Relaxed structures: P6/mmm TaB2(0001) on I-42d ZnSiAs2(101)

8 cells of TaB2(0001) on 2 of ZnSiAs2(101), with [1-100] along [010]; the film is strained by +4.8% and −0.6% in the plane and −1.4% along its normal. The learned potential PET-MAD placed the film on the substrate, for up to three pairs of terminations. DFT then relaxed up to 6 Å on each side of the interface, with the rest of the substrate held and the rest of the film rigid, and the same atoms of each slab alone.

The interface (40 As, 64 B, 20 Si, 32 Ta and 20 Zn atoms), relaxed in r2SCAN+rVV10:
176
Lattice="5.5918 0 0 0 12.2522 0 0 0 50.4" pbc="T T F"
As 1.811 1.494 6.53
Zn 0.092 0.059 7.046
Zn 0.426 3.081 7.763
As 1.569 5.228 7.933
As 4.024 11.009 8.021
Si 2.779 0.737 8.545
As 1.378 8.838 8.979
Si 0.317 6.821 9.066
As 4.142 2.592 9.223
Si 2.823 4.456 9.791
Si 5.558 10.576 9.809
As 1.399 0.14 10.399
As 4.135 6.328 10.436
Zn 2.725 8.251 11.015
Zn 0.024 2.031 11.082
As 1.479 3.9 11.675
As 4.254 10.025 11.696
Zn 0 5.745 12.307
Zn 2.796 11.871 12.307
As 4.194 1.502 12.992
As 1.398 7.628 12.992
Si 2.796 3.32 13.551
Si 0 9.446 13.551
As 4.123 5.171 14.173
As 1.327 11.297 14.173
Si 0 0.895 14.794
Si 2.796 7.021 14.794
As 1.398 2.713 15.354
As 4.194 8.84 15.354
Zn 0 4.596 16.038
Zn 2.796 10.722 16.038
As 4.264 0.321 16.66
As 1.468 6.447 16.66
Zn 2.796 2.171 17.282
Zn 0 8.297 17.282
As 4.194 4.054 17.967
As 1.398 10.18 17.967
Si 2.796 5.872 18.526
Si 0 11.998 18.526
As 1.327 1.597 19.148
As 4.123 7.723 19.148
Si 0 3.447 19.77
Si 2.796 9.573 19.77
As 1.398 5.266 20.329
As 4.194 11.392 20.329
Zn 2.796 1.022 21.014
Zn 0 7.148 21.014
As 4.264 2.873 21.636
As 1.468 8.999 21.636
Zn 2.796 4.723 22.258
Zn 0 10.849 22.258
As 1.398 0.48 22.942
As 4.194 6.606 22.942
Si 0 2.298 23.502
Si 2.796 8.424 23.502
As 1.327 4.149 24.123
As 4.123 10.275 24.123
Si 0 5.999 24.745
Si 2.796 12.125 24.745
As 4.194 1.691 25.305
As 1.398 7.817 25.305
Zn 0.11 9.82 25.896
Zn 2.658 3.437 26.074
As 4.296 5.216 26.568
As 1.464 11.684 26.641
Zn 3.048 7.19 26.913
Zn 5.503 1.224 27.491
As 4.046 9.249 27.589
As 1.537 2.929 28.249
Si 0.107 4.774 28.439
Si 2.757 11.045 28.528
As 1.421 6.714 28.576
Si 0.101 8.629 29.052
As 4.073 0.439 29.64
As 0.816 10.741 29.927
Si 2.372 1.891 30.469
As 4.968 4.307 30.72
Zn 2.118 6.038 30.713
Zn 2.355 9.004 30.718
As 4.715 7.698 30.902
Ta 1.094 1.429 32.604
Ta 3.85 2.974 32.604
Ta 1.099 10.645 32.634
Ta 3.9 12.186 32.552
Ta 1.041 4.511 32.692
Ta 3.897 6.023 32.703
Ta 1.044 7.581 32.791
Ta 3.881 9.118 32.815
B 2.921 1.431 34.147
B 4.796 1.438 34.139
B 2.029 12.178 34.134
B 0.12 2.956 34.168
B 2.007 2.957 34.167
B 2.922 4.484 34.178
B 4.815 4.484 34.21
B 0.126 6.019 34.224
B 2.033 6.023 34.221
B 2.935 7.57 34.226
B 0.14 9.134 34.234
B 2.011 9.129 34.231
B 2.909 10.677 34.185
B 4.829 10.676 34.181
B 0.114 12.176 34.152
B 4.816 7.569 34.263
Ta 1.068 1.442 35.841
Ta 3.865 2.962 35.837
Ta 1.071 7.571 35.847
Ta 1.068 4.503 35.853
Ta 3.869 6.029 35.854
Ta 3.869 9.112 35.863
Ta 1.065 10.647 35.863
Ta 3.865 12.173 35.852
B 2.927 1.445 37.464
B 4.806 1.444 37.464
B 0.131 2.976 37.464
B 2.01 2.975 37.464
B 2.927 4.508 37.464
B 4.806 4.507 37.464
B 0.131 6.039 37.464
B 2.01 6.038 37.464
B 2.927 7.571 37.464
B 4.806 7.57 37.464
B 0.131 9.102 37.464
B 2.01 9.102 37.464
B 2.927 10.634 37.464
B 4.806 10.633 37.464
B 0.131 12.165 37.464
B 2.01 12.165 37.464
Ta 1.071 1.444 39.097
Ta 3.867 2.976 39.097
Ta 1.071 4.507 39.097
Ta 3.867 6.039 39.097
Ta 1.071 7.57 39.097
Ta 3.867 9.102 39.097
Ta 1.071 10.633 39.097
Ta 3.867 12.165 39.097
B 2.926 1.444 40.711
B 4.808 1.444 40.71
B 0.13 2.975 40.711
B 2.012 2.975 40.71
B 2.926 4.507 40.711
B 4.808 4.507 40.71
B 0.13 6.038 40.711
B 2.012 6.038 40.71
B 2.926 7.57 40.711
B 4.808 7.57 40.71
B 0.13 9.101 40.711
B 2.012 9.101 40.71
B 2.926 10.633 40.711
B 4.808 10.633 40.71
B 0.13 12.164 40.711
B 2.012 12.165 40.71
Ta 1.07 1.441 42.324
Ta 3.866 2.973 42.324
Ta 1.07 4.504 42.324
Ta 3.866 6.036 42.324
Ta 1.07 7.567 42.324
Ta 3.866 9.099 42.324
Ta 1.07 10.63 42.324
Ta 3.866 12.162 42.324
B 2.92 1.443 43.925
B 4.814 1.441 43.922
B 0.124 2.975 43.925
B 2.019 2.973 43.922
B 2.92 4.506 43.925
B 4.814 4.504 43.922
B 0.124 6.038 43.925
B 2.019 6.036 43.922
B 2.92 7.569 43.925
B 4.814 7.567 43.922
B 0.124 9.101 43.925
B 2.019 9.099 43.922
B 2.92 10.632 43.925
B 4.814 10.63 43.922
B 0.124 12.164 43.925
B 2.019 12.162 43.922

The strained slab of P6/mmm TaB2(0001) alone (64 B and 32 Ta atoms), relaxed in r2SCAN+rVV10:
96
Lattice="5.5918 0 0 0 12.2522 0 0 0 25.6" pbc="T T F"
Ta 1.082 1.397 7.233
Ta 3.878 2.929 7.233
Ta 1.082 4.46 7.233
Ta 3.878 5.992 7.233
Ta 1.082 7.523 7.233
Ta 3.878 9.055 7.233
Ta 1.082 10.586 7.233
Ta 3.878 12.118 7.233
B 2.936 1.397 8.703
B 4.821 1.397 8.703
B 0.14 2.929 8.703
B 2.025 2.928 8.703
B 2.936 4.46 8.703
B 4.821 4.46 8.703
B 0.14 5.992 8.703
B 2.025 5.991 8.703
B 2.936 7.523 8.703
B 4.821 7.523 8.703
B 0.14 9.055 8.703
B 2.025 9.055 8.703
B 2.936 10.586 8.703
B 4.821 10.586 8.703
B 0.14 12.118 8.703
B 2.025 12.118 8.703
Ta 1.082 1.397 10.363
Ta 3.878 2.928 10.363
Ta 1.082 4.46 10.363
Ta 3.878 5.992 10.363
Ta 1.083 7.523 10.363
Ta 3.878 9.055 10.363
Ta 1.082 10.586 10.363
Ta 3.878 12.118 10.363
B 2.939 1.397 11.984
B 4.818 1.397 11.985
B 0.143 2.929 11.984
B 2.022 2.928 11.985
B 2.939 4.46 11.984
B 4.818 4.46 11.985
B 0.143 5.992 11.984
B 2.022 5.991 11.985
B 2.939 7.523 11.984
B 4.818 7.523 11.985
B 0.143 9.055 11.984
B 2.022 9.054 11.985
B 2.939 10.586 11.984
B 4.818 10.586 11.985
B 0.143 12.118 11.984
B 2.022 12.117 11.985
Ta 1.083 1.397 13.617
Ta 3.878 2.928 13.617
Ta 1.083 4.46 13.617
Ta 3.878 5.991 13.617
Ta 1.083 7.523 13.617
Ta 3.878 9.054 13.617
Ta 1.083 10.586 13.617
Ta 3.878 12.117 13.617
B 2.938 1.396 15.232
B 4.819 1.396 15.231
B 0.142 2.928 15.232
B 2.023 2.928 15.231
B 2.938 4.459 15.232
B 4.819 4.46 15.231
B 0.142 5.991 15.232
B 2.023 5.991 15.231
B 2.938 7.522 15.232
B 4.819 7.522 15.231
B 0.142 9.054 15.232
B 2.023 9.054 15.231
B 2.938 10.585 15.232
B 4.819 10.586 15.231
B 0.142 12.117 15.232
B 2.023 12.117 15.231
Ta 1.082 1.394 16.844
Ta 3.878 2.925 16.844
Ta 1.082 4.457 16.844
Ta 3.878 5.988 16.844
Ta 1.082 7.52 16.844
Ta 3.878 9.051 16.844
Ta 1.082 10.583 16.844
Ta 3.878 12.114 16.844
B 2.932 1.396 18.445
B 4.826 1.394 18.442
B 0.136 2.927 18.445
B 2.03 2.925 18.442
B 2.932 4.459 18.445
B 4.826 4.457 18.442
B 0.136 5.99 18.445
B 2.03 5.988 18.442
B 2.932 7.522 18.445
B 4.826 7.52 18.442
B 0.136 9.053 18.445
B 2.03 9.051 18.442
B 2.932 10.585 18.445
B 4.826 10.583 18.442
B 0.136 12.116 18.445
B 2.03 12.114 18.442
